Relaxed structures from a DFT study of interstitial Si at the Si core of the Frank partial of vacancy type in SiC (P63mc)

They can include metastable forms and reference structures, such as a clean host or a free molecule. Learned potentials proposed many of the starting structures, and made any amorphous part.

The defect in the dipole's cell (C360Si361, charge -1, net moment 1 μB), relaxed in r2SCAN:
721
Lattice="15.9459 -19.0004 0.0069 16.0182 19.0004 0.1043 0 0 12.3107" pbc="T T T"
C 14.194 -6.489 0.043
C 19.483 -6.546 0.058
Si 15.98 -5.93 0.057
Si 21.239 -5.861 0.064
Si 26.555 -5.316 0.093
C 16.022 -4.06 0.084
C 21.249 -4.003 0.072
C 10.707 -3.709 0.059
Si 17.784 -3.436 0.085
C 26.556 -3.425 0.113
Si 12.545 -3.337 0.088
Si 22.986 -3.314 0.082
C 17.843 -1.563 0.11
C 23.002 -1.461 0.149
Si 16.109 -0.933 0.126
Si 21.241 -0.908 0.13
C 28.226 -0.258 0.117
C 16.093 0.932 0.145
C 21.16 0.928 0.117
Si 19.458 1.561 0.125
C 8.985 2.865 0.113
C 24.683 3.136 0.11
C 14.279 3.41 0.139
C 19.461 3.434 0.11
Si 10.728 3.746 0.141
Si 21.222 4.007 0.105
Si 16.018 4.058 0.123
C 10.688 5.604 0.107
Si 7.121 5.748 0.063
C 16.005 5.93 0.104
C 21.264 5.865 0.093
Si 12.457 6.372 0.106
Si 17.767 6.572 0.097
C 7.131 7.655 0.063
C 12.471 8.249 0.09
C 17.77 8.464 0.083
Si 10.663 8.678 0.085
Si 15.995 9.075 0.084
C 10.669 10.557 0.073
C 12.681 -1.512 0.162
Si 10.973 -0.87 0.217
Si 14.367 1.551 0.176
C 11.034 0.918 0.274
Si 24.247 1.369 0.311
Si 9.216 1.023 0.387
Si 6.36 0.229 1.225
C 8 -3.32 1.407
Si 4.466 -2.307 1.427
C 4.504 -0.358 1.356
C 16.801 -16.752 1.49
C 18.627 -14.198 1.526
C 13.241 -14.037 1.52
Si 15.038 -13.488 1.525
Si 20.412 -13.515 1.549
C 15.047 -11.569 1.547
C 9.735 -11.097 1.528
Si 13.289 -10.824 1.542
C 7.948 -8.387 1.507
Si 11.515 -8.15 1.541
C 6.169 -5.675 1.481
Si 7.973 -5.227 1.465
C 2.641 -2.904 1.46
Si 0.825 0.322 1.461
C 6.353 2.286 1.481
Si 2.676 2.88 1.48
C 20.407 -11.584 1.572
Si 18.612 -10.994 1.562
C 18.602 -9.095 1.577
C 13.268 -8.931 1.555
C 23.929 -8.747 1.602
Si 16.832 -8.457 1.573
Si 22.122 -8.303 1.593
C 16.843 -6.568 1.592
C 22.121 -6.437 1.602
C 11.519 -6.267 1.554
Si 18.61 -5.936 1.6
Si 13.338 -5.833 1.584
Si 23.872 -5.713 1.608
C 18.638 -4.066 1.618
C 13.392 -3.984 1.623
C 23.846 -3.901 1.609
Si 15.175 -3.418 1.629
Si 20.387 -3.404 1.621
Si 9.817 -3.013 1.601
Si 25.498 -2.987 1.59
C 29.144 -2.946 1.612
Si 24.21 -1.101 1.589
C 30.96 -0.31 1.603
C 25.285 0.447 1.581
Si 27.216 0.534 1.597
Si 22.149 1.526 1.607
C 27.378 2.521 1.612
Si 29.198 3.024 1.61
Si 8.037 3.308 1.627
C 22.077 3.386 1.636
Si 23.87 3.825 1.648
C 8.03 5.219 1.614
C 23.929 5.668 1.633
C 13.368 5.84 1.648
C 18.634 5.935 1.638
Si 25.756 6.002 1.627
Si 9.777 6.096 1.638
Si 15.124 6.534 1.641
Si 20.412 6.51 1.634
C 9.799 7.979 1.625
Si 7.985 8.376 1.604
C 15.127 8.418 1.626
C 20.417 8.394 1.621
Si 23.995 8.721 1.62
Si 13.335 8.934 1.626
Si 18.657 9.076 1.62
C 13.33 10.829 1.613
C 18.646 10.975 1.608
Si 11.523 11.282 1.618
Si 22.206 11.414 1.605
Si 16.864 11.63 1.608
C 11.521 13.182 1.623
C 16.851 13.551 1.596
Si 13.235 14.077 1.607
Si 18.647 14.171 1.586
Si 15.002 16.75 1.592
C 15.26 -1.555 1.666
C 20.428 -1.548 1.661
Si 13.537 -0.916 1.699
Si 18.688 -0.932 1.659
C 13.551 0.926 1.728
C 18.647 0.931 1.669
Si 16.925 1.565 1.682
C 11.67 3.321 1.691
C 16.877 3.442 1.663
Si 13.401 3.989 1.676
Si 18.627 4.058 1.654
C 9.944 -1.18 1.786
Si 11.816 1.507 1.788
C 8.76 -0.071 2.036
C 7.285 -0.564 2.609
Si 7.184 -2.513 2.902
Si 3.581 0.305 2.933
C 14.057 -16.693 3.038
Si 15.885 -16.099 3.035
Si 8.85 -7.851 3.045
C 8.834 -5.951 3.022
Si 5.319 -4.949 3.013
C 5.353 -3.005 2.975
C 1.747 -0.327 2.983
C 3.597 2.238 3.01
Si 5.409 2.909 3.03
C 15.923 -14.172 3.06
Si 17.719 -13.555 3.069
Si 12.389 -13.295 3.063
C 17.723 -11.635 3.094
C 12.391 -11.38 3.079
Si 15.947 -10.969 3.09
Si 21.268 -10.882 3.12
Si 10.641 -10.57 3.07
C 15.938 -9.073 3.106
C 21.256 -8.995 3.127
C 10.603 -8.677 3.075
Si 14.18 -8.367 3.1
Si 19.476 -8.432 3.121
Si 24.804 -8.041 3.145
C 14.195 -6.489 3.121
C 19.482 -6.545 3.137
C 24.808 -6.173 3.146
Si 15.981 -5.93 3.134
Si 21.239 -5.862 3.142
Si 10.661 -5.574 3.093
Si 26.529 -5.264 3.148
C 10.706 -3.71 3.136
Si 22.995 -3.314 3.15
C 26.495 -3.331 3.142
Si 28.174 -2.332 3.139
C 23.159 -1.427 3.15
C 28.099 -0.274 3.134
Si 29.987 0.35 3.128
C 5.388 4.873 3.08
Si 7.12 5.748 3.141
C 7.13 7.655 3.14
C 21.308 10.849 3.146
C 15.981 10.977 3.15
Si 19.544 11.585 3.143
C 14.163 13.485 3.144
C 19.536 13.505 3.127
Si 15.942 14.183 3.136
C 15.925 16.11 3.127
Si 17.745 16.748 3.106
C 16.024 -4.061 3.162
C 21.252 -3.999 3.153
Si 17.787 -3.437 3.163
Si 12.544 -3.338 3.166
C 17.844 -1.566 3.193
C 12.678 -1.513 3.239
Si 16.111 -0.935 3.207
Si 21.351 -0.902 3.167
C 16.1 0.929 3.225
C 21.268 0.921 3.175
Si 24.48 1.254 3.207
Si 19.533 1.545 3.19
C 8.984 2.864 3.19
C 24.72 3.105 3.156
Si 26.55 3.326 3.155
C 14.281 3.409 3.217
C 19.482 3.422 3.186
Si 10.727 3.745 3.218
Si 21.246 3.982 3.183
Si 16.021 4.056 3.201
C 26.613 5.256 3.162
C 10.687 5.603 3.184
C 16.005 5.93 3.182
C 21.273 5.852 3.172
Si 23.072 6.336 3.168
Si 12.456 6.373 3.184
Si 17.767 6.571 3.174
C 12.47 8.249 3.168
C 23.076 8.212 3.161
C 17.769 8.464 3.161
Si 10.662 8.677 3.163
Si 21.322 8.958 3.157
Si 15.994 9.075 3.162
C 10.667 10.554 3.151
Si 14.183 11.547 3.15
Si 10.971 -0.87 3.294
Si 14.371 1.55 3.254
C 11.032 0.918 3.352
Si 9.215 1.023 3.464
Si 6.361 0.228 4.302
C 4.507 -0.358 4.433
Si 7.973 -5.226 4.543
C 8 -3.32 4.485
C 2.644 -2.905 4.537
Si 4.468 -2.307 4.505
Si 0.807 0.321 4.53
C 16.795 -16.754 4.567
C 18.625 -14.199 4.604
C 13.245 -14.034 4.598
Si 15.039 -13.487 4.603
Si 20.411 -13.516 4.627
C 15.049 -11.568 4.625
C 9.735 -11.094 4.606
Si 18.612 -10.994 4.64
Si 13.291 -10.822 4.62
C 13.269 -8.929 4.634
C 7.949 -8.384 4.585
Si 11.515 -8.149 4.619
C 11.519 -6.266 4.633
C 6.169 -5.675 4.559
C 6.353 2.286 4.558
Si 2.673 2.878 4.558
C 20.406 -11.587 4.651
C 18.601 -9.095 4.655
C 23.928 -8.749 4.681
Si 16.832 -8.456 4.651
Si 22.122 -8.303 4.671
C 16.845 -6.567 4.671
C 22.121 -6.437 4.68
Si 18.612 -5.934 4.678
Si 13.338 -5.834 4.662
Si 23.871 -5.708 4.684
C 18.644 -4.062 4.696
C 13.392 -3.985 4.7
C 23.846 -3.892 4.689
Si 15.174 -3.42 4.705
Si 20.398 -3.397 4.695
Si 9.816 -3.013 4.679
Si 25.495 -2.963 4.688
C 29.123 -2.939 4.679
C 15.252 -1.557 4.74
C 20.486 -1.539 4.708
Si 24.233 -1.076 4.692
Si 18.724 -0.935 4.719
C 30.916 -0.31 4.663
C 25.359 0.442 4.679
Si 27.229 0.524 4.68
C 18.684 0.928 4.732
Si 22.259 1.479 4.722
Si 16.949 1.561 4.75
C 27.386 2.528 4.69
Si 29.198 3.027 4.687
Si 8.036 3.308 4.704
C 22.104 3.349 4.712
C 16.884 3.439 4.737
Si 23.888 3.798 4.697
Si 18.634 4.052 4.723
C 8.03 5.218 4.691
C 23.937 5.653 4.698
C 13.367 5.84 4.725
C 18.635 5.932 4.711
Si 25.759 6.005 4.702
Si 9.776 6.095 4.716
Si 15.122 6.536 4.717
Si 20.412 6.509 4.704
C 9.798 7.976 4.701
Si 7.985 8.374 4.682
C 15.124 8.421 4.703
C 20.417 8.394 4.695
Si 23.997 8.726 4.697
Si 13.33 8.939 4.703
Si 18.657 9.076 4.696
C 13.323 10.837 4.689
C 18.647 10.975 4.685
Si 11.515 11.298 4.685
Si 22.207 11.415 4.683
Si 16.866 11.629 4.685
C 11.503 13.215 4.679
C 16.855 13.55 4.673
Si 13.228 14.085 4.678
Si 18.649 14.17 4.663
Si 14.986 16.751 4.662
Si 13.532 -0.916 4.774
C 13.547 0.925 4.801
C 11.67 3.321 4.768
Si 13.4 3.989 4.752
C 9.944 -1.18 4.864
Si 11.814 1.507 4.864
C 8.76 -0.071 5.114
C 7.284 -0.564 5.687
Si 7.184 -2.513 5.98
C 1.746 -0.327 6.049
Si 3.581 0.305 6.004
C 14.057 -16.693 6.118
Si 15.884 -16.099 6.113
C 15.922 -14.172 6.138
Si 17.719 -13.555 6.147
Si 12.388 -13.296 6.14
Si 10.641 -10.571 6.148
Si 8.85 -7.851 6.124
C 8.834 -5.951 6.1
Si 5.319 -4.949 6.091
C 5.353 -3.005 6.053
Si 24.482 1.256 6.141
C 3.597 2.238 6.086
Si 5.409 2.909 6.107
C 17.723 -11.635 6.173
C 12.391 -11.381 6.156
Si 15.947 -10.969 6.168
Si 21.268 -10.883 6.198
C 15.938 -9.073 6.185
C 21.255 -8.996 6.205
C 10.603 -8.678 6.153
Si 14.179 -8.367 6.179
Si 19.476 -8.432 6.199
Si 24.804 -8.042 6.221
C 14.195 -6.489 6.199
C 19.482 -6.545 6.216
C 24.807 -6.173 6.222
Si 15.981 -5.93 6.212
Si 21.239 -5.862 6.22
Si 10.661 -5.574 6.171
Si 26.53 -5.266 6.224
C 16.024 -4.061 6.238
C 21.252 -3.999 6.233
C 10.706 -3.71 6.214
Si 17.786 -3.437 6.236
Si 12.544 -3.338 6.243
Si 22.995 -3.313 6.23
C 26.495 -3.332 6.23
Si 28.173 -2.333 6.222
C 17.842 -1.566 6.245
C 23.16 -1.426 6.241
Si 21.352 -0.902 6.25
C 28.096 -0.274 6.222
Si 29.986 0.35 6.21
C 24.716 3.104 6.234
Si 26.549 3.325 6.23
Si 21.245 3.983 6.24
C 5.388 4.873 6.158
C 26.611 5.254 6.239
Si 7.12 5.748 6.218
C 21.272 5.853 6.237
Si 23.072 6.335 6.231
Si 17.767 6.571 6.247
C 7.13 7.654 6.218
C 12.47 8.249 6.245
C 23.076 8.211 6.233
C 17.769 8.463 6.236
Si 10.662 8.676 6.236
Si 21.322 8.957 6.231
Si 15.994 9.075 6.239
C 10.667 10.552 6.219
C 21.308 10.848 6.223
C 15.981 10.977 6.226
Si 14.183 11.546 6.224
Si 19.544 11.585 6.221
C 14.164 13.484 6.212
C 19.536 13.505 6.205
Si 15.942 14.182 6.208
C 15.925 16.11 6.194
Si 17.744 16.748 6.177
C 12.678 -1.513 6.317
Si 16.109 -0.935 6.27
C 16.098 0.929 6.286
C 21.268 0.922 6.27
Si 14.37 1.55 6.324
Si 19.532 1.547 6.268
C 8.984 2.864 6.268
C 14.281 3.409 6.292
C 19.482 3.422 6.259
Si 10.727 3.745 6.296
Si 16.02 4.056 6.272
C 10.687 5.603 6.262
C 16.005 5.93 6.256
Si 12.456 6.372 6.261
Si 10.971 -0.87 6.372
C 11.032 0.918 6.429
Si 9.215 1.023 6.542
Si 6.36 0.228 7.379
C 4.504 -0.358 7.509
C 16.801 -16.752 7.643
C 6.169 -5.676 7.637
Si 7.973 -5.227 7.621
C 8 -3.32 7.563
C 2.64 -2.904 7.613
Si 4.466 -2.307 7.582
Si 0.825 0.321 7.599
C 6.353 2.286 7.636
Si 2.676 2.88 7.635
C 18.626 -14.198 7.682
C 13.241 -14.038 7.676
Si 15.037 -13.488 7.681
Si 20.412 -13.515 7.705
C 15.047 -11.57 7.703
C 20.407 -11.584 7.73
C 9.735 -11.098 7.684
Si 18.612 -10.994 7.718
Si 13.289 -10.824 7.699
C 18.602 -9.095 7.733
C 13.268 -8.931 7.712
Si 16.832 -8.457 7.729
C 7.948 -8.388 7.663
Si 22.122 -8.303 7.748
Si 11.515 -8.15 7.698
C 16.843 -6.568 7.749
C 11.519 -6.267 7.711
Si 13.338 -5.834 7.74
C 29.144 -2.948 7.746
C 30.96 -0.31 7.721
C 11.524 13.176 7.732
C 16.851 13.551 7.75
Si 13.235 14.075 7.747
Si 18.647 14.171 7.741
Si 15.001 16.749 7.732
C 23.928 -8.748 7.758
C 22.121 -6.438 7.759
Si 18.609 -5.936 7.757
Si 23.872 -5.714 7.76
C 18.637 -4.066 7.774
C 13.392 -3.984 7.777
C 23.844 -3.901 7.769
Si 15.175 -3.418 7.781
Si 20.386 -3.404 7.769
Si 9.817 -3.013 7.757
Si 25.5 -2.992 7.787
C 15.26 -1.554 7.814
C 20.424 -1.548 7.753
Si 24.211 -1.104 7.803
Si 13.536 -0.915 7.85
Si 18.684 -0.932 7.779
C 25.269 0.454 7.779
Si 27.212 0.535 7.765
C 18.643 0.931 7.794
Si 22.126 1.531 7.841
Si 16.923 1.565 7.817
C 27.376 2.521 7.767
Si 29.197 3.024 7.764
Si 8.037 3.308 7.782
C 11.67 3.321 7.845
C 16.876 3.442 7.81
C 22.072 3.389 7.788
Si 23.868 3.821 7.751
Si 13.401 3.989 7.828
Si 18.625 4.059 7.792
C 8.031 5.219 7.769
C 23.929 5.665 7.765
C 13.368 5.839 7.802
C 18.634 5.936 7.785
Si 25.755 6 7.778
Si 9.777 6.096 7.793
Si 15.124 6.533 7.794
Si 20.411 6.511 7.775
C 9.799 7.978 7.779
Si 7.985 8.375 7.759
C 15.128 8.417 7.78
C 20.417 8.394 7.77
Si 23.995 8.72 7.774
Si 13.336 8.933 7.781
Si 18.657 9.076 7.772
C 13.332 10.827 7.766
C 18.646 10.975 7.762
Si 11.525 11.278 7.75
Si 22.206 11.413 7.76
Si 16.864 11.63 7.762
C 9.944 -1.18 7.942
C 13.55 0.926 7.876
Si 11.815 1.507 7.94
C 8.76 -0.071 8.192
C 7.284 -0.564 8.764
C 5.352 -3.005 9.13
Si 7.184 -2.513 9.057
C 1.746 -0.325 9.13
Si 3.581 0.305 9.084
Si 24.24 1.364 9.076
C 14.068 -16.688 9.193
Si 15.893 -16.093 9.19
C 15.925 -14.169 9.215
Si 17.721 -13.553 9.224
Si 12.38 -13.304 9.218
C 12.386 -11.388 9.234
Si 15.946 -10.97 9.246
Si 10.637 -10.574 9.226
C 10.602 -8.68 9.231
Si 8.849 -7.852 9.201
C 8.834 -5.952 9.178
Si 10.661 -5.574 9.249
Si 5.318 -4.95 9.169
C 22.993 -1.458 9.244
C 28.228 -0.253 9.24
C 3.598 2.239 9.164
Si 5.41 2.909 9.184
C 5.389 4.873 9.236
C 17.723 -11.634 9.251
Si 21.27 -10.879 9.278
C 15.938 -9.074 9.262
C 21.258 -8.989 9.285
Si 14.179 -8.368 9.256
Si 19.477 -8.432 9.278
Si 24.803 -8.042 9.301
C 14.194 -6.49 9.277
C 19.483 -6.546 9.295
C 24.812 -6.173 9.299
Si 15.979 -5.93 9.29
Si 21.238 -5.861 9.298
Si 26.557 -5.327 9.275
C 16.022 -4.06 9.316
C 21.247 -4.003 9.313
C 10.707 -3.709 9.292
Si 17.784 -3.436 9.315
C 26.559 -3.446 9.254
Si 12.545 -3.337 9.321
Si 22.983 -3.312 9.298
Si 28.202 -2.357 9.288
C 17.843 -1.563 9.33
Si 21.235 -0.908 9.286
Si 30.053 0.355 9.255
C 21.151 0.928 9.327
Si 19.451 1.562 9.334
C 8.985 2.865 9.345
C 24.681 3.131 9.285
Si 26.526 3.306 9.298
C 19.459 3.435 9.336
Si 21.22 4.009 9.321
C 26.602 5.237 9.32
C 10.688 5.604 9.339
Si 7.121 5.748 9.296
C 16.005 5.93 9.334
C 21.263 5.866 9.318
Si 23.07 6.327 9.313
Si 12.457 6.372 9.339
Si 17.767 6.572 9.325
C 7.131 7.655 9.296
C 12.471 8.249 9.323
C 23.076 8.205 9.313
C 17.77 8.464 9.314
Si 10.663 8.677 9.315
Si 21.322 8.955 9.31
Si 15.995 9.074 9.316
C 10.67 10.556 9.298
C 21.307 10.846 9.3
C 15.981 10.977 9.304
Si 14.182 11.543 9.303
Si 19.543 11.584 9.298
C 14.16 13.483 9.292
C 19.535 13.505 9.283
Si 15.94 14.183 9.288
C 15.924 16.112 9.275
Si 17.744 16.749 9.257
C 12.681 -1.511 9.394
Si 10.973 -0.87 9.45
Si 16.109 -0.932 9.352
C 16.093 0.932 9.367
Si 14.366 1.551 9.403
C 14.279 3.41 9.37
Si 10.728 3.746 9.373
Si 16.018 4.057 9.351
C 11.034 0.918 9.506
Si 9.216 1.023 9.619
Si 6.36 0.229 10.457
C 8 -3.321 10.64
C 4.504 -0.357 10.588
C 16.803 -16.751 10.722
C 7.948 -8.388 10.74
C 6.168 -5.676 10.714
Si 7.973 -5.227 10.698
C 2.64 -2.904 10.692
Si 4.466 -2.307 10.66
Si 25.796 -0.853 10.727
Si 0.822 0.323 10.685
C 6.353 2.286 10.713
Si 2.677 2.88 10.713
C 18.627 -14.197 10.759
C 13.238 -14.042 10.753
Si 15.038 -13.49 10.758
Si 20.413 -13.515 10.782
C 15.045 -11.571 10.78
C 20.407 -11.585 10.806
C 9.729 -11.106 10.761
Si 18.612 -10.993 10.795
Si 13.287 -10.826 10.776
C 18.601 -9.095 10.81
C 13.268 -8.933 10.789
C 23.931 -8.748 10.836
Si 16.831 -8.457 10.806
Si 22.132 -8.289 10.826
Si 11.515 -8.15 10.774
C 16.842 -6.568 10.826
C 22.142 -6.411 10.835
C 11.519 -6.267 10.788
Si 18.608 -5.935 10.833
Si 13.338 -5.833 10.817
Si 23.902 -5.662 10.838
C 23.915 -3.799 10.843
Si 25.685 -3.05 10.839
Si 9.817 -3.013 10.834
C 29.14 -2.947 10.835
C 30.948 -0.305 10.817
Si 27.499 0.53 10.843
C 27.362 2.502 10.846
Si 29.207 3.025 10.843
C 8.031 5.219 10.847
Si 7.986 8.375 10.837
C 13.33 10.829 10.845
C 18.646 10.975 10.84
Si 11.523 11.282 10.841
Si 22.206 11.413 10.838
Si 16.864 11.63 10.841
C 11.513 13.185 10.835
C 16.85 13.552 10.829
Si 13.231 14.073 10.833
Si 18.646 14.171 10.819
Si 15 16.753 10.817
C 18.634 -4.064 10.852
C 13.392 -3.984 10.855
Si 15.175 -3.417 10.86
Si 20.382 -3.403 10.851
C 15.261 -1.553 10.896
C 20.433 -1.541 10.864
Si 13.537 -0.915 10.93
Si 18.683 -0.929 10.875
Si 23.638 -0.848 10.852
C 18.631 0.936 10.888
C 23.666 0.951 10.857
Si 21.946 1.544 10.874
Si 16.912 1.566 10.906
Si 8.037 3.309 10.86
C 11.67 3.321 10.923
C 16.871 3.443 10.892
C 22.038 3.384 10.867
Si 23.851 3.778 10.855
Si 13.401 3.989 10.908
Si 18.619 4.063 10.879
C 23.919 5.636 10.854
C 13.369 5.84 10.881
C 18.632 5.938 10.867
Si 25.745 5.989 10.858
Si 9.778 6.097 10.871
Si 15.125 6.534 10.873
Si 20.409 6.515 10.86
C 9.8 7.98 10.857
C 15.128 8.418 10.859
C 20.416 8.396 10.851
Si 23.994 8.719 10.853
Si 13.335 8.934 10.859
Si 18.656 9.077 10.852
C 9.946 -1.18 11.019
C 13.55 0.927 10.957
Si 11.816 1.507 11.019
C 8.761 -0.071 11.269
C 7.285 -0.564 11.842
Si 7.184 -2.513 12.135
Si 5.318 -4.95 12.246
C 5.352 -3.005 12.208
C 1.746 -0.325 12.213
Si 3.581 0.305 12.164
C 3.598 2.239 12.242
C 14.068 -16.689 12.274
Si 15.893 -16.093 12.268
C 15.925 -14.169 12.293
Si 17.721 -13.553 12.302
Si 12.381 -13.303 12.296
C 17.723 -11.634 12.328
C 12.386 -11.387 12.311
Si 15.946 -10.97 12.323
Si 10.637 -10.574 12.301
C 15.938 -9.074 12.339
C 10.602 -8.68 12.307
Si 14.179 -8.367 12.333
Si 8.849 -7.852 12.278
C 8.834 -5.952 12.255
Si 10.661 -5.574 12.326
Si 5.41 2.909 12.262
C 5.389 4.873 12.313
Si 17.744 16.749 12.337
Si 21.27 -10.879 12.352
C 21.258 -8.989 12.357
Si 19.477 -8.432 12.353
Si 24.803 -8.04 12.375
C 24.812 -6.17 12.378
Si 28.205 -2.352 12.383
Si 30.051 0.354 12.392
Si 26.527 3.309 12.4
C 26.603 5.239 12.393
Si 23.07 6.328 12.396
C 23.076 8.205 12.391
Si 21.322 8.955 12.39
C 21.307 10.847 12.379
C 15.981 10.977 12.383
Si 14.182 11.544 12.383
Si 19.543 11.584 12.377
C 14.16 13.484 12.375
C 19.535 13.505 12.36
Si 15.94 14.183 12.367
C 15.924 16.112 12.356
